Relaxed surfaces of GeSc2Hf2Se8 (C2/m)

Miller indices refer to the conventional cell with roughly a = 13.2 Å, b = 7.7 Å, c = 7.9 Å, beta = 124.1°. A slab's termination, or an adsorbate's site, needn't be the most stable one. Unless it was free, the lattice is the bulk crystal's, which may come from another functional.

A (001) slab (4 Ge, 8 Hf, 8 Sc and 32 Se atoms), relaxed in r2SCAN:
52
Lattice="7.6471 0 0 -0.055 13.2133 0 0 0 28.1266" pbc="T T F"
Ge 7.644 0.02 7.924
Se 1.888 12.107 9.145
Se 0.058 2.197 9.17
Se 3.821 2.196 9.228
Se 1.891 5.453 9.245
Se 5.769 5.481 9.224
Se -0.025 8.826 9.212
Se 3.845 8.866 9.232
Se 5.736 12.071 9.156
Hf 3.82 4.456 10.693
Sc 1.934 7.692 10.704
Hf 5.688 7.692 10.671
Hf 1.983 1.097 10.789
Sc 5.745 1.103 10.762
Sc 0.016 4.496 10.816
Hf 0.005 10.948 10.773
Sc 3.806 10.913 10.862
Se -0.003 13.187 12.223
Se 1.964 3.269 12.342
Se 5.721 3.306 12.32
Se 3.855 6.592 12.26
Se 7.618 6.656 12.326
Se 1.867 9.915 12.322
Se 5.767 9.882 12.333
Se 3.78 13.204 12.304
Ge 3.922 2.317 13.993
Ge 7.598 8.639 14.134
Se 2.006 1.041 15.804
Se 5.752 1.074 15.793
Se 3.902 4.301 15.801
Se 1.909 7.688 15.785
Se 5.798 7.651 15.807
Se 0.038 10.966 15.822
Se 0.018 4.364 15.866
Se 3.82 10.983 15.904
Sc 0.066 0.044 17.265
Sc 3.857 6.461 17.31
Hf 1.889 9.86 17.338
Hf 3.867 0.009 17.354
Sc 1.939 3.265 17.423
Hf 0.052 6.501 17.433
Sc 5.775 9.853 17.365
Hf 5.832 3.265 17.455
Se 0.027 2.09 18.895
Se 3.898 2.131 18.915
Se 1.982 5.504 18.882
Se 5.751 5.476 18.903
Se 0.051 8.761 18.899
Se 3.815 8.76 18.957
Se 1.93 12.063 18.982
Se 5.729 12.099 18.971
Ge 3.876 10.937 20.203

A (22-1) slab (8 Ge, 16 Hf, 16 Sc and 64 Se atoms), relaxed in r2SCAN:
104
Lattice="13.8288 0 0 4.1137 14.7306 0 0 0 28.0223" pbc="T T F"
Se 7.928 13.593 7.684
Ge 13.448 0.093 7.787
Se 6.277 6.132 7.92
Se 13.058 6.223 7.919
Se 15.355 13.64 8.009
Se 12.413 2.33 8.217
Se 5.577 2.413 8.233
Se 14.44 9.761 8.196
Se 7.683 9.8 8.263
Sc 3.477 0.971 9.154
Sc 11.522 4.736 9.246
Sc 5.58 8.276 9.185
Hf 6.647 12.04 9.213
Hf 4.652 4.756 9.257
Hf 12.692 8.318 9.326
Sc 13.627 11.893 9.255
Hf 10.545 0.984 9.443
Se 2.401 3.348 9.831
Se 4.447 10.702 9.811
Se 9.264 3.252 9.854
Se 3.36 6.952 9.91
Se 11.343 10.597 9.88
Se 5.266 14.353 9.927
Se 10.272 7.037 10.031
Se 12.382 14.357 9.96
Ge 6.759 2.041 10.398
Ge 8.862 9.436 10.461
Se 4.526 0.697 11.528
Se 7.697 11.786 11.527
Se 5.67 4.357 11.578
Se 12.487 4.425 11.629
Se 6.632 8.094 11.578
Se 11.499 0.657 11.731
Se 13.566 8.003 11.707
Se 14.568 11.778 11.655
Hf 3.365 3.015 12.296
Sc 4.404 6.731 12.303
Hf 5.426 10.377 12.315
Hf 11.293 6.738 12.438
Sc 12.359 10.362 12.442
Sc 6.418 14.102 12.352
Sc 10.282 3.043 12.458
Hf 13.317 14.059 12.457
Se 2.262 5.287 13.138
Se 3.283 9.058 13.141
Se 1.225 1.701 13.177
Se 4.314 12.642 13.16
Se 8.202 1.591 13.303
Se 9.212 5.321 13.336
Se 10.256 8.974 13.3
Se 11.268 12.677 13.322
Ge 13.803 4.074 13.998
Ge 15.827 11.312 14.025
Se 4.533 2.709 14.7
Se 5.545 6.412 14.723
Se 6.589 10.065 14.686
Se 7.599 13.794 14.719
Se 14.576 13.684 14.845
Se 11.487 2.743 14.862
Se 12.517 6.327 14.881
Se 13.539 10.099 14.884
Hf 2.484 1.327 15.565
Sc 3.442 5.024 15.58
Hf 4.508 8.648 15.584
Sc 5.519 12.342 15.564
Sc 9.383 1.284 15.67
Hf 10.375 5.009 15.708
Sc 11.397 8.655 15.719
Hf 12.436 12.37 15.727
Se 2.235 7.383 16.316
Se 4.302 14.728 16.291
Se 1.233 3.608 16.367
Se 9.168 7.292 16.444
Se 3.314 10.961 16.394
Se 10.131 11.029 16.444
Se 8.104 3.6 16.495
Se 11.275 14.688 16.495
Ge 6.939 5.95 17.561
Ge 9.042 13.345 17.625
Se 5.529 8.349 17.992
Se 3.418 1.029 18.062
Se 10.535 1.033 18.095
Se 4.458 4.789 18.142
Se 12.441 8.434 18.113
Se 11.354 4.684 18.211
Se 13.4 12.037 18.192
Se 6.537 12.134 18.168
Hf 5.256 14.401 18.579
Hf 3.109 7.068 18.696
Hf 9.154 3.346 18.809
Sc 2.174 3.493 18.767
Sc 10.221 7.11 18.837
Hf 11.149 10.629 18.765
Sc 4.279 10.65 18.776
Sc 12.324 14.415 18.868
Se 8.118 5.585 19.76
Se 15.19 5.624 19.826
Se 10.224 12.973 19.789
Se 17.217 13.055 19.805
Se 14.274 1.746 20.014
Se 2.743 9.162 20.103
Se 9.524 9.254 20.103
Ge 12.068 0.562 20.236
Se 7.873 1.793 20.338

A (100) slab (2 Ge, 4 Hf, 4 Sc and 16 Se atoms), relaxed in r2SCAN with the first 13 atoms held:
26
Lattice="7.6196 0 0 0 7.8826 0 0 0 23.4206" pbc="T T F"
Se 0 3.921 10.284
Se 3.81 3.863 10.31
Hf 1.905 5.777 10.342
Hf 5.715 5.777 10.342
Se 3.81 7.633 10.4
Se 0 7.691 10.373
Se 1.892 5.694 13.021
Se 5.727 5.694 13.021
Ge 3.81 3.672 13.102
Sc 0 7.613 13.102
Sc 3.81 7.613 13.102
Se 1.892 1.65 13.183
Se 5.727 1.65 13.183
Se 1.833 2.186 7.045
Se 5.787 2.186 7.045
Ge 0 0.586 7.572
Sc 3.81 3.867 7.736
Sc 0 3.994 7.694
Se 1.964 5.801 7.68
Se 5.656 5.801 7.68
Hf 1.88 1.598 15.726
Hf 5.74 1.598 15.726
Se 0 7.549 15.724
Se 3.81 3.444 15.808
Se 3.81 7.678 15.989
Se 0 3.09 16.676

A (11-2) slab (4 Ge, 8 Hf, 8 Sc and 32 Se atoms), relaxed in r2SCAN with the first 17 atoms held:
52
Lattice="7.6471 0 0 -3.7303 12.8422 0 0 0 28.3783" pbc="T T F"
Se 0.049 2.475 12.38
Se 3.819 2.481 12.423
Se -1.802 9.025 12.554
Se 1.989 8.985 12.551
Hf 0.099 10.745 13.338
Sc 3.922 10.745 13.338
Se -1.792 12.505 14.125
Se 1.999 12.465 14.122
Se 0.109 6.167 14.253
Se 3.879 6.174 14.296
Ge 3.862 1.485 15.026
Sc -1.827 7.906 15.026
Hf 1.997 7.906 15.026
Se 0.115 9.638 15.757
Se 3.884 9.645 15.799
Se 1.994 3.347 15.93
Se 5.786 3.306 15.927
Se 3.908 4.634 7.61
Se 0.003 4.78 7.554
Se 3.927 8.153 8.319
Sc 2.016 6.4 8.422
Hf 5.723 6.382 8.504
Ge -0.017 0.179 8.639
Se 0.019 8.133 9.032
Se 1.911 1.81 9.127
Se 5.803 1.842 9.129
Hf 0.063 3.575 9.97
Sc 3.842 3.663 9.993
Se 1.927 5.283 10.812
Se 3.966 11.823 10.826
Se 5.785 5.323 10.857
Se 0.08 11.88 10.883
Ge 0.051 7.359 11.478
Hf 1.98 0.745 11.7
Sc 5.738 0.737 11.682
Sc 0.069 5.115 16.73
Hf 3.904 5.105 16.726
Se 3.927 0.545 17.5
Se 0.036 0.552 17.508
Se -1.855 6.796 17.466
Se 2.001 6.838 17.461
Sc 1.977 2.299 18.428
Hf 5.826 2.343 18.467
Ge 3.923 9.065 18.512
Se 0.055 3.982 19.153
Se 3.909 3.991 19.163
Se -1.851 10.402 19.52
Se 2.201 10.407 19.799
Sc 0.155 12.2 19.759
Hf 4.016 12.34 19.781
Se 2.014 0.93 20.799
Se 5.78 1 20.752

A (11-1) slab (2 Ge, 4 Hf, 4 Sc and 16 Se atoms), relaxed in r2SCAN with the first 13 atoms held:
26
Lattice="7.6471 0 0 0.0658 7.9194 0 0 0 23.329" pbc="T T F"
Se 0.049 3.989 10.198
Se 3.819 4.014 10.234
Se 0.043 0.209 10.318
Hf 1.931 2.111 10.276
Sc 5.754 2.111 10.276
Se 3.813 0.233 10.354
Sc 0.005 0.263 13.014
Hf 3.829 0.263 13.014
Se 1.938 2.19 12.975
Se 5.729 2.153 12.99
Ge 3.862 4.222 13.014
Se 1.994 6.292 13.037
Se 5.786 6.254 13.052
Se 1.819 5.716 6.971
Se 5.858 5.815 7.184
Se 5.747 2.181 7.464
Se 1.939 2.136 7.561
Hf 7.645 3.963 7.703
Sc 3.846 4.067 7.703
Ge 0.073 7.502 7.651
Se 7.602 0.309 15.585
Se 3.897 4.442 15.641
Hf 5.829 6.273 15.615
Se 3.842 0.233 15.698
Sc 1.907 6.286 15.656
Se 7.637 4.759 16.504

A (40-1) slab (8 Ge, 16 Hf, 16 Sc and 64 Se atoms), relaxed in r2SCAN:
104
Lattice="13.8288 0 0 4.1984 14.6495 0 0 0 28.0944" pbc="T T F"
Ge 4.691 14.504 7.681
Se 9.851 1.14 7.797
Se 11.799 8.509 7.886
Se 2.516 1.178 8.022
Se 3.674 4.862 7.981
Se 4.75 8.578 7.979
Se 5.719 12.314 8.018
Se 10.26 4.987 8.316
Se 12.363 12.309 8.312
Sc 4.309 2.827 9.198
Sc 5.278 6.412 9.233
Sc 6.365 9.967 9.195
Hf 11.269 2.703 9.282
Hf 12.344 6.431 9.305
Hf 13.365 9.978 9.306
Sc 7.518 13.7 9.348
Hf 14.43 13.713 9.282
Se 13.486 4.059 9.738
Se 15.589 11.387 9.736
Se 5.573 0.399 10.001
Se 12.557 0.367 9.952
Se 6.613 4.056 10.028
Se 7.665 7.7 10.029
Se 14.597 7.704 9.961
Se 8.722 11.362 10.003
Ge 8.957 5.362 10.511
Ge 11.049 12.685 10.493
Se 3.333 3.006 11.648
Se 10.218 2.964 11.557
Se 11.279 6.707 11.582
Se 5.44 10.333 11.644
Se 12.317 10.31 11.581
Se 13.399 14.046 11.557
Se 4.38 6.673 11.719
Se 6.509 13.986 11.71
Sc 11.491 0.669 12.398
Sc 12.473 4.347 12.388
Hf 5.544 4.388 12.429
Hf 6.58 7.989 12.43
Sc 13.57 8.001 12.378
Sc 14.577 11.679 12.388
Hf 4.516 0.689 12.456
Hf 7.667 11.673 12.457
Se 13.587 2.075 13.248
Se 14.623 5.689 13.229
Se 15.69 9.401 13.228
Se 16.725 13.017 13.248
Se 6.603 2.077 13.308
Se 7.665 5.728 13.3
Se 8.702 9.39 13.308
Se 9.773 13.054 13.31
Ge 2.072 3.435 14.048
Ge 4.14 10.637 14.046
Se 10.269 1.018 14.784
Se 3.316 1.055 14.847
Se 11.34 4.682 14.786
Se 12.377 8.344 14.794
Se 6.455 11.997 14.846
Se 13.439 11.996 14.787
Se 4.352 4.671 14.866
Se 5.418 8.383 14.866
Hf 12.374 2.399 15.638
Hf 15.526 13.383 15.638
Sc 5.465 2.393 15.706
Sc 6.471 6.071 15.717
Hf 13.461 6.083 15.664
Sc 7.568 9.725 15.706
Hf 14.498 9.684 15.665
Sc 8.55 13.403 15.697
Se 13.533 0.086 16.384
Se 15.662 7.399 16.376
Se 16.709 11.067 16.447
Se 6.643 0.026 16.538
Se 14.602 3.739 16.451
Se 7.724 3.762 16.513
Se 8.762 7.366 16.513
Se 9.824 11.108 16.537
Ge 8.992 1.387 17.601
Ge 11.085 8.711 17.584
Se 11.319 2.71 18.092
Se 5.444 6.368 18.133
Se 12.377 6.372 18.065
Se 13.429 10.017 18.066
Se 7.485 13.706 18.143
Se 14.468 13.673 18.093
Se 4.453 2.685 18.359
Se 6.556 10.013 18.356
Sc 12.523 0.373 18.746
Hf 5.612 0.359 18.812
Hf 6.677 4.094 18.789
Hf 7.698 7.641 18.789
Hf 8.772 11.369 18.813
Sc 13.677 4.105 18.899
Sc 14.763 7.66 18.862
Sc 15.733 11.245 18.896
Se 7.678 1.763 19.783
Se 9.781 9.085 19.779
Se 14.322 1.759 20.077
Se 15.292 5.494 20.116
Se 16.367 9.21 20.113
Se 3.696 12.894 20.073
Se 8.242 5.563 20.209
Se 10.191 12.932 20.297
Ge 5.72 14.217 20.414

A (51-1) slab (5 Ge, 10 Hf, 10 Sc and 40 Se atoms), relaxed in r2SCAN with the first 26 atoms held:
65
Lattice="10.9633 0 0 4.9162 12.4366 0 0 0 28.4537" pbc="T T F"
Ge 5.288 2.618 12.425
Se 8.075 2.559 12.364
Sc 10.77 2.618 12.425
Se 5.046 8.787 12.414
Hf 7.746 8.837 12.425
Se 10.446 8.886 12.436
Se 2.502 2.678 12.486
Se 5.409 0.088 13.588
Sc 8.122 0.164 13.641
Se 13.403 6.285 13.624
Hf 5.098 6.382 13.641
Se 10.835 0.24 13.694
Se 7.757 6.479 13.658
Se 10.714 3.878 14.846
Se 7.695 10.086 14.796
Hf 2.451 3.928 14.857
Se 5.151 3.977 14.868
Ge 4.909 10.146 14.857
Sc 10.39 10.146 14.857
Se 13.086 10.206 14.918
Se 5.03 7.615 16.02
Se 8.108 1.376 16.056
Hf 10.766 1.473 16.073
Se 2.461 1.57 16.09
Sc 7.742 7.691 16.073
Se 10.455 7.767 16.126
Se 7.699 12.34 7.404
Se 7.822 0.641 7.565
Ge 5.094 12.335 7.822
Sc 5.344 0.033 7.911
Se 5.075 9.894 8.494
Se 10.337 10.122 8.851
Sc 7.631 10.203 8.98
Se 13.454 7.088 9.562
Se 10.704 1.369 9.922
Se 7.671 7.715 9.995
Hf 8.167 1.047 10.07
Se 5.413 1.301 10.133
Sc 5.025 7.744 10.082
Ge 11.017 7.19 10.162
Se 10.852 4.891 10.931
Se 5.169 5.182 11.226
Se 13.035 11.239 11.235
Sc 2.476 5.123 11.326
Se 7.685 11.282 11.337
Hf 10.337 11.255 11.28
Se 2.396 5.217 17.206
Sc 5.097 5.246 17.229
Se 10.32 11.374 17.185
Hf 13.014 11.376 17.161
Se 4.705 11.461 17.201
Se 7.843 5.25 17.298
Ge 10.631 5.038 17.605
Hf 10.422 8.947 18.339
Se 5.216 2.866 18.394
Se 10.779 2.672 18.508
Sc 2.479 2.927 18.504
Se 7.781 8.911 18.641
Se 12.809 9.625 19.04
Se 5.055 6.595 19.514
Hf 7.805 6.42 19.553
Se 10.417 6.62 19.743
Hf 5.112 4.258 20.491
Se 2.785 3.564 21.051
Se 7.469 4.631 21.402
